Relaxed structures from a DFT study of COOH adsorbed on Ir(111)

They can include metastable forms and reference structures, such as a clean host or a free molecule. Learned potentials proposed many of the starting structures, and made any amorphous part.

A slab (CHIr96O2), relaxed in rev-vdW-DF2 with the first 64 atoms held:
100
Lattice="10.9144 0 0 -5.4572 9.4522 0 0 0 27.5" pbc="T T F"
Ir 1.364 0.788 6
Ir 4.093 0.788 6
Ir 6.822 0.788 6
Ir 9.55 0.788 6
Ir 0 3.151 6
Ir 2.729 3.151 6
Ir 5.457 3.151 6
Ir 8.186 3.151 6
Ir -1.364 5.514 6
Ir 1.364 5.514 6
Ir 4.093 5.514 6
Ir 6.822 5.514 6
Ir -2.729 7.877 6
Ir 0 7.877 6
Ir 2.729 7.877 6
Ir 5.457 7.877 6
Ir 0 0 8.228
Ir 2.729 0 8.228
Ir 5.457 0 8.228
Ir 8.186 0 8.228
Ir -1.364 2.363 8.228
Ir 1.364 2.363 8.228
Ir 4.093 2.363 8.228
Ir 6.822 2.363 8.228
Ir -2.729 4.726 8.228
Ir 0 4.726 8.228
Ir 2.729 4.726 8.228
Ir 5.457 4.726 8.228
Ir -4.093 7.089 8.228
Ir -1.364 7.089 8.228
Ir 1.364 7.089 8.228
Ir 4.093 7.089 8.228
Ir 0 1.575 10.456
Ir 2.729 1.575 10.456
Ir 5.457 1.575 10.456
Ir 8.186 1.575 10.456
Ir -1.364 3.938 10.456
Ir 1.364 3.938 10.456
Ir 4.093 3.938 10.456
Ir 6.822 3.938 10.456
Ir -2.729 6.301 10.456
Ir 0 6.301 10.456
Ir 2.729 6.301 10.456
Ir 5.457 6.301 10.456
Ir -4.093 8.665 10.456
Ir -1.364 8.665 10.456
Ir 1.364 8.665 10.456
Ir 4.093 8.665 10.456
Ir 1.364 0.788 12.684
Ir 4.093 0.788 12.684
Ir 6.822 0.788 12.684
Ir 9.55 0.788 12.684
Ir 0 3.151 12.684
Ir 2.729 3.151 12.684
Ir 5.457 3.151 12.684
Ir 8.186 3.151 12.684
Ir -1.364 5.514 12.684
Ir 1.364 5.514 12.684
Ir 4.093 5.514 12.684
Ir 6.822 5.514 12.684
Ir -2.729 7.877 12.684
Ir 0 7.877 12.684
Ir 2.729 7.877 12.684
Ir 5.457 7.877 12.684
Ir 5.465 0.012 14.911
Ir 8.185 0.003 14.9
Ir 1.371 2.363 14.897
Ir 4.101 2.355 14.905
Ir 6.812 2.353 14.907
Ir 9.548 2.36 14.903
Ir 0.009 4.729 14.897
Ir 2.752 4.712 14.943
Ir 5.452 4.71 14.92
Ir 8.185 4.719 14.893
Ir -4.09 7.085 14.897
Ir -1.354 7.096 14.897
Ir 1.37 7.092 14.907
Ir 4.097 7.085 14.9
Ir -5.455 9.45 14.898
Ir -2.717 9.45 14.894
Ir 2.692 1.549 17.063
Ir 0.006 1.57 17.08
Ir 8.211 1.569 17.086
Ir -1.346 3.937 17.08
Ir 1.358 3.933 17.082
Ir 6.878 3.957 17.06
Ir -2.712 6.299 17.08
Ir 0.009 6.299 17.082
Ir 2.736 6.316 17.085
Ir 5.475 6.314 17.079
Ir -4.084 8.653 17.081
Ir -1.359 8.652 17.077
Ir 1.377 8.662 17.089
Ir 4.103 8.66 17.084
Ir 5.465 1.578 17.22
Ir 4.092 3.946 17.15
C 5.063 2.248 19.052
O 4.441 3.347 19.185
H 5.861 0.807 19.948
O 5.385 1.631 20.185

A slab (CHIr96O2), relaxed in rev-vdW-DF2 with the first 64 atoms held:
100
Lattice="10.9144 0 0 -5.4572 9.4522 0 0 0 27.5" pbc="T T F"
Ir 1.364 0.788 6
Ir 4.093 0.788 6
Ir 6.822 0.788 6
Ir 9.55 0.788 6
Ir 0 3.151 6
Ir 2.729 3.151 6
Ir 5.457 3.151 6
Ir 8.186 3.151 6
Ir -1.364 5.514 6
Ir 1.364 5.514 6
Ir 4.093 5.514 6
Ir 6.822 5.514 6
Ir -2.729 7.877 6
Ir 0 7.877 6
Ir 2.729 7.877 6
Ir 5.457 7.877 6
Ir 0 0 8.228
Ir 2.729 0 8.228
Ir 5.457 0 8.228
Ir 8.186 0 8.228
Ir -1.364 2.363 8.228
Ir 1.364 2.363 8.228
Ir 4.093 2.363 8.228
Ir 6.822 2.363 8.228
Ir -2.729 4.726 8.228
Ir 0 4.726 8.228
Ir 2.729 4.726 8.228
Ir 5.457 4.726 8.228
Ir -4.093 7.089 8.228
Ir -1.364 7.089 8.228
Ir 1.364 7.089 8.228
Ir 4.093 7.089 8.228
Ir 0 1.575 10.456
Ir 2.729 1.575 10.456
Ir 5.457 1.575 10.456
Ir 8.186 1.575 10.456
Ir -1.364 3.938 10.456
Ir 1.364 3.938 10.456
Ir 4.093 3.938 10.456
Ir 6.822 3.938 10.456
Ir -2.729 6.301 10.456
Ir 0 6.301 10.456
Ir 2.729 6.301 10.456
Ir 5.457 6.301 10.456
Ir -4.093 8.665 10.456
Ir -1.364 8.665 10.456
Ir 1.364 8.665 10.456
Ir 4.093 8.665 10.456
Ir 1.364 0.788 12.684
Ir 4.093 0.788 12.684
Ir 6.822 0.788 12.684
Ir 9.55 0.788 12.684
Ir 0 3.151 12.684
Ir 2.729 3.151 12.684
Ir 5.457 3.151 12.684
Ir 8.186 3.151 12.684
Ir -1.364 5.514 12.684
Ir 1.364 5.514 12.684
Ir 4.093 5.514 12.684
Ir 6.822 5.514 12.684
Ir -2.729 7.877 12.684
Ir 0 7.877 12.684
Ir 2.729 7.877 12.684
Ir 5.457 7.877 12.684
Ir 0 0.002 14.899
Ir 8.194 0.012 14.911
Ir 1.363 2.36 14.903
Ir 4.1 2.362 14.898
Ir 6.83 2.355 14.905
Ir 9.541 2.353 14.906
Ir 0 4.719 14.893
Ir 2.739 4.729 14.897
Ir 5.481 4.712 14.943
Ir 8.181 4.71 14.92
Ir -4.088 7.084 14.899
Ir -1.36 7.084 14.897
Ir 1.376 7.096 14.897
Ir 4.099 7.092 14.907
Ir -2.726 9.449 14.898
Ir 0.012 9.45 14.894
Ir 5.421 1.548 17.063
Ir 0.026 1.568 17.086
Ir 2.736 1.569 17.079
Ir 1.383 3.936 17.08
Ir 4.087 3.932 17.082
Ir -1.307 3.956 17.06
Ir -2.71 6.313 17.079
Ir 0.018 6.298 17.08
Ir 2.738 6.298 17.082
Ir 5.465 6.315 17.085
Ir -4.082 8.659 17.084
Ir -1.355 8.652 17.081
Ir 1.37 8.651 17.077
Ir 4.106 8.661 17.089
Ir 8.194 1.577 17.219
Ir 6.822 3.945 17.15
C 7.796 2.245 19.052
O 7.175 3.344 19.184
H 8.591 0.801 19.945
O 8.12 1.627 20.183

A slab (CHIr96O2), relaxed in rev-vdW-DF2 with the first 64 atoms held:
100
Lattice="10.9144 0 0 -5.4572 9.4522 0 0 0 27.5" pbc="T T F"
Ir 1.364 0.788 6
Ir 4.093 0.788 6
Ir 6.822 0.788 6
Ir 9.55 0.788 6
Ir 0 3.151 6
Ir 2.729 3.151 6
Ir 5.457 3.151 6
Ir 8.186 3.151 6
Ir -1.364 5.514 6
Ir 1.364 5.514 6
Ir 4.093 5.514 6
Ir 6.822 5.514 6
Ir -2.729 7.877 6
Ir 0 7.877 6
Ir 2.729 7.877 6
Ir 5.457 7.877 6
Ir 0 0 8.228
Ir 2.729 0 8.228
Ir 5.457 0 8.228
Ir 8.186 0 8.228
Ir -1.364 2.363 8.228
Ir 1.364 2.363 8.228
Ir 4.093 2.363 8.228
Ir 6.822 2.363 8.228
Ir -2.729 4.726 8.228
Ir 0 4.726 8.228
Ir 2.729 4.726 8.228
Ir 5.457 4.726 8.228
Ir -4.093 7.089 8.228
Ir -1.364 7.089 8.228
Ir 1.364 7.089 8.228
Ir 4.093 7.089 8.228
Ir 0 1.575 10.456
Ir 2.729 1.575 10.456
Ir 5.457 1.575 10.456
Ir 8.186 1.575 10.456
Ir -1.364 3.938 10.456
Ir 1.364 3.938 10.456
Ir 4.093 3.938 10.456
Ir 6.822 3.938 10.456
Ir -2.729 6.301 10.456
Ir 0 6.301 10.456
Ir 2.729 6.301 10.456
Ir 5.457 6.301 10.456
Ir -4.093 8.665 10.456
Ir -1.364 8.665 10.456
Ir 1.364 8.665 10.456
Ir 4.093 8.665 10.456
Ir 1.364 0.788 12.684
Ir 4.093 0.788 12.684
Ir 6.822 0.788 12.684
Ir 9.55 0.788 12.684
Ir 0 3.151 12.684
Ir 2.729 3.151 12.684
Ir 5.457 3.151 12.684
Ir 8.186 3.151 12.684
Ir -1.364 5.514 12.684
Ir 1.364 5.514 12.684
Ir 4.093 5.514 12.684
Ir 6.822 5.514 12.684
Ir -2.729 7.877 12.684
Ir 0 7.877 12.684
Ir 2.729 7.877 12.684
Ir 5.457 7.877 12.684
Ir 0.01 0.006 14.897
Ir 2.734 0.003 14.906
Ir -1.354 2.362 14.893
Ir 1.372 2.376 14.91
Ir 4.093 2.366 14.899
Ir 6.824 2.362 14.898
Ir -2.722 4.725 14.898
Ir 0.008 4.716 14.909
Ir 2.719 4.716 14.908
Ir 5.456 4.723 14.904
Ir -4.085 7.09 14.896
Ir -1.343 7.076 14.94
Ir 1.362 7.077 14.915
Ir 4.093 7.081 14.895
Ir 0.005 9.449 14.899
Ir 2.733 9.449 14.897
Ir 0.004 1.561 17.074
Ir 2.741 1.572 17.084
Ir 5.468 1.571 17.083
Ir 8.195 1.566 17.08
Ir -1.395 3.915 17.069
Ir 4.116 3.932 17.084
Ir 6.829 3.932 17.081
Ir -2.735 6.297 17.084
Ir -0.007 6.316 17.127
Ir 2.778 6.316 17.062
Ir 5.473 6.3 17.08
Ir -4.084 8.662 17.081
Ir -1.359 8.679 17.085
Ir 1.383 8.676 17.077
Ir 4.109 8.661 17.08
Ir 1.377 3.933 17.216
C 1.002 4.35 19.143
O 0.48 5.748 19.217
H -0.131 5.836 19.983
O 1.062 3.747 20.171
